Relaxed surfaces of NbNaF6 (R-3)

Miller indices refer to the conventional cell with roughly a = 5.5 Å, c = 27.9 Å. A slab's termination, or an adsorbate's site, needn't be the most stable one. Unless it was free, the lattice is the bulk crystal's, which may come from another functional.

A (0001) slab (24 F, 4 Na and 4 Nb atoms), relaxed in r2SCAN+rVV10:
32
Lattice="5.3454 0 0 -2.6727 4.6293 0 0 0 31.111" pbc="T T F"
F 0.797 1.382 7.604
F -1.874 3.248 7.604
F 1.077 4.628 7.604
Nb 0 0 8.532
F 1.541 0.001 9.781
F 4.574 1.334 9.781
F 1.903 3.294 9.781
Na 2.673 1.543 11.001
Na 0 3.086 10.997
F 0.768 1.333 12.216
F -1.903 3.298 12.216
F 1.134 4.628 12.216
Nb 0 0 13.467
F -0.799 1.392 14.381
F 1.867 3.241 14.381
F -1.067 4.625 14.381
F 0.799 1.694 16.73
F -1.605 3.09 16.73
F 0.806 4.474 16.73
Nb 0 3.086 17.644
F -0.768 1.753 18.895
F 1.538 3.087 18.895
F -0.77 4.418 18.895
Na 0 0 20.114
Na 2.673 1.543 20.11
F 0.771 1.752 21.33
F -1.541 3.085 21.33
F 0.769 4.421 21.33
Nb 0 3.086 22.579
F -0.797 1.704 23.507
F 1.596 3.087 23.507
F -0.799 4.468 23.507

A (10-17) slab (48 F, 8 Na and 8 Nb atoms), relaxed in r2SCAN+rVV10 with the first 26 atoms held:
64
Lattice="5.3454 0 0 -2.6727 14.3063 0 0 0 27.9337" pbc="T T F"
Na 2.673 1.163 11.946
F -1.131 13.476 11.885
F 3.442 3.315 12.136
Nb 2.673 5.152 12.059
F 1.869 6.812 12.271
F -1.869 10.989 12.627
F 4.576 0.18 12.762
Nb 2.673 12.65 12.839
Na 0 2.332 12.953
F 1.131 4.326 13.014
F -0.804 8.205 13.481
F 1.065 12.041 13.541
F 3.445 5.331 13.887
F 1.9 1.659 14.047
F 1.607 9.256 14.393
F -1.869 13.092 14.453
F 4.214 2.665 14.92
Na 0 4.658 14.981
Nb 0 8.647 15.095
F 0.769 6.811 15.172
F -0.803 10.307 15.306
F 3.476 0.178 15.663
F 1.904 3.675 15.797
Nb 2.673 1.839 15.874
Na 2.673 5.827 15.988
F 3.804 7.821 16.049
F -0.785 9.707 7.343
F 4.504 1.102 7.53
F 1.467 2.333 8.374
F 0.715 7.678 8.44
F 1.393 10.373 8.829
Nb -0.127 9.218 9.006
Nb -0.025 1.545 9.128
F -1.776 14.154 9.203
F 4.403 3.136 9.418
F 3.615 8.385 9.6
F -0.986 10.86 9.765
Na -0.003 12.897 9.816
F 3.829 0.611 10.064
F 1.867 4.741 10.457
F 0.554 9.001 10.81
Na 2.555 9.933 10.828
F 0.76 1.811 10.943
F 1.878 12.299 11.095
F 4.262 5.789 11.369
F 1.084 1.201 16.565
F 0.795 8.998 16.838
F -0.76 5.18 16.991
Na 0.118 11.364 17.106
F 2.118 12.296 17.124
F 3.478 2.25 17.476
F 1.516 6.38 17.869
Na 2.676 8.399 18.117
F -1.686 10.436 18.169
F -0.942 12.912 18.334
F 0.943 3.855 18.516
F -0.896 7.143 18.73
Nb 0.025 5.445 18.805
Nb 2.8 12.079 18.928
F 1.28 10.924 19.105
F 1.958 13.619 19.494
F 3.878 4.657 19.56
F 0.841 5.889 20.404
F -1.888 11.59 20.59

A (1 0 -1 10) slab (60 F, 10 Na and 10 Nb atoms), relaxed in r2SCAN+rVV10:
80
Lattice="5.3454 0 0 0 18.0584 0 0 0 31.7898" pbc="T T F"
F 4.53 0.677 7.619
F 1.518 1.965 8.277
Nb 5.341 1.364 9.138
F 4.478 3.006 9.129
F 0.87 17.711 9.455
F 1.868 4.536 9.962
F 3.808 0.636 10.177
Na 2.652 16.744 10.398
F 4.27 5.697 10.675
F 0.767 1.853 10.896
F 1.891 6.89 11.396
Nb 2.676 5.217 11.473
F 4.463 16.339 11.642
F 3.433 3.436 11.875
Na 2.657 1.301 12.02
F 4.558 8.41 12.238
F 1.504 17.422 12.234
F 1.133 4.591 12.551
Na 5.334 2.646 12.838
F 1.593 9.62 12.931
F 4.557 0.546 12.983
F 3.457 5.717 13.23
Nb 5.309 16.801 13.335
F 0.787 15.143 13.384
F 4.545 10.799 13.617
Nb 0.003 9.139 13.739
F 1.895 2.185 13.972
F 0.781 7.371 14.174
F 3.75 16.309 14.198
Na 0.006 5.252 14.39
F 1.89 12.474 14.538
F 4.209 3.324 14.677
F 3.808 8.515 14.821
F 0.8 17.535 14.818
Na 2.672 6.567 15.155
F 4.274 13.645 15.259
F 1.899 4.446 15.354
F 0.773 9.681 15.482
Nb 2.669 2.654 15.731
F 3.477 0.996 15.778
F 1.868 14.826 16.012
Nb 2.677 13.169 16.059
F 4.573 6.142 16.307
F 3.446 11.377 16.436
F 1.072 2.178 16.531
Na 2.674 9.256 16.635
F 1.537 7.308 16.969
F 4.545 16.346 16.972
F 1.137 12.499 17.113
F 3.455 3.349 17.251
Na 5.34 10.571 17.4
F 4.565 8.452 17.616
F 1.596 17.572 17.592
F 3.451 13.638 17.818
Nb 5.343 6.684 18.051
F 0.801 5.024 18.173
F 4.559 0.68 18.405
Nb 0.036 17.08 18.455
F 1.888 10.106 18.56
F 0.789 15.277 18.807
F 3.752 6.203 18.859
Na 0.012 13.177 18.952
F 4.212 11.232 19.239
F 0.787 7.413 19.552
F 3.842 16.459 19.556
Na 2.689 14.521 19.77
F 1.913 12.387 19.915
F 0.882 17.542 20.148
Nb 2.67 10.606 20.316
F 3.454 8.933 20.394
F 4.579 13.97 20.894
F 1.075 10.126 21.115
Na 2.693 17.137 21.392
F 1.538 15.186 21.613
F 3.477 11.287 21.828
F 4.475 16.17 22.335
F 0.868 12.817 22.661
Nb 0.005 14.459 22.652
F 3.828 13.857 23.512
F 0.816 15.146 24.171

A (10-17) slab (48 F, 8 Na and 8 Nb atoms), relaxed in r2SCAN+rVV10:
64
Lattice="5.3454 0 0 -2.6727 14.3063 0 0 0 30.9691" pbc="T T F"
F 4.532 1.183 7.601
F 1.517 2.353 8.454
Nb -0.006 1.623 9.211
F -1.802 14.192 9.255
F 4.478 3.249 9.45
Na -0.022 13.086 10.04
F 3.805 0.746 10.121
F 1.866 4.632 10.518
F 0.764 1.835 11.023
F 1.792 12.496 11.196
F 4.265 5.672 11.4
Na 2.656 1.113 12.049
F -1.17 13.472 11.956
Nb 2.673 5.069 12.119
F 3.432 3.247 12.232
F 1.888 6.735 12.296
F -1.888 11.038 12.73
F 4.556 0.214 12.878
Nb 2.635 12.684 12.944
Na -0.014 2.314 13.071
F 1.13 4.283 13.084
F -0.781 8.177 13.435
F 1.075 12.059 13.715
F 3.455 5.291 13.928
F 1.896 1.681 14.107
F 1.596 9.227 14.338
F -1.875 13.172 14.525
F 4.207 2.706 14.987
Na 0.005 4.665 15.005
Nb 0.003 8.616 15.049
F 0.78 6.791 15.143
F -0.811 10.257 15.272
F 3.484 0.229 15.697
F 1.893 3.694 15.826
Nb 2.669 1.87 15.92
Na 2.668 5.82 15.964
F 3.812 7.78 15.982
F 1.875 11.62 16.445
F 1.076 1.258 16.631
F 0.776 8.804 16.862
F -0.783 5.195 17.041
F -1.075 12.733 17.254
F 3.454 2.309 17.534
F 1.542 6.202 17.885
Na 2.687 8.171 17.898
Nb 2.711 12.108 18.025
F -1.883 10.272 18.091
F 1.888 13.754 18.239
F 0.784 3.751 18.673
F -0.759 7.239 18.737
Nb 0 5.417 18.85
Na 0.017 9.373 18.92
F 1.17 11.32 19.013
F 3.753 4.814 19.569
F -1.792 12.296 19.773
F 1.909 8.651 19.946
F 0.807 5.854 20.451
F -1.132 9.74 20.848
Na 0.022 11.706 20.929
F 3.54 7.237 21.519
F 1.802 10.6 21.714
Nb 2.678 8.862 21.758
F 1.156 8.133 22.515
F 3.487 9.303 23.368

A (0001) slab (36 F, 6 Na and 6 Nb atoms), relaxed in r2SCAN+rVV10 with the first 16 atoms held:
48
Lattice="5.3454 0 0 -2.6727 4.6293 0 0 0 40.4914" pbc="T T F"
F 0.804 1.694 16.79
F -1.607 3.086 16.79
F 0.803 4.479 16.79
Nb 0 3.086 17.719
F -0.769 1.75 18.982
F 1.542 3.088 18.982
F -0.772 4.42 18.982
Na 0 0 20.249
Na 2.673 1.543 20.243
F 0.772 1.752 21.51
F -1.542 3.084 21.51
F 0.769 4.422 21.51
Nb 0 3.086 22.772
F -0.803 1.694 23.701
F 1.607 3.087 23.701
F -0.804 4.478 23.701
F 3.75 0.002 7.671
F 0.8 1.381 7.671
F 3.469 3.246 7.671
Nb 0 0 8.6
F -0.77 1.335 9.849
F 1.902 3.295 9.849
F -1.132 4.629 9.849
Na 2.673 1.543 11.068
Na 0 3.086 11.07
F 3.808 0.001 12.287
F 0.769 1.331 12.287
F 3.441 3.297 12.287
Nb 0 0 13.538
F -0.799 1.393 14.451
F 1.866 3.241 14.451
F -1.067 4.625 14.451
F 3.472 0.15 26.04
F 1.067 1.548 26.04
F 3.48 2.932 26.04
Nb 2.673 1.543 26.953
F 1.903 0.212 28.205
F 4.21 1.542 28.205
F 1.905 2.875 28.205
Na 0 0 29.424
Na 0 3.086 29.422
F 3.442 0.208 30.643
F 1.132 1.544 30.643
F 3.444 2.877 30.643
Nb 2.673 1.543 31.891
F 1.873 0.162 32.82
F 4.269 1.541 32.82
F 1.877 2.926 32.82
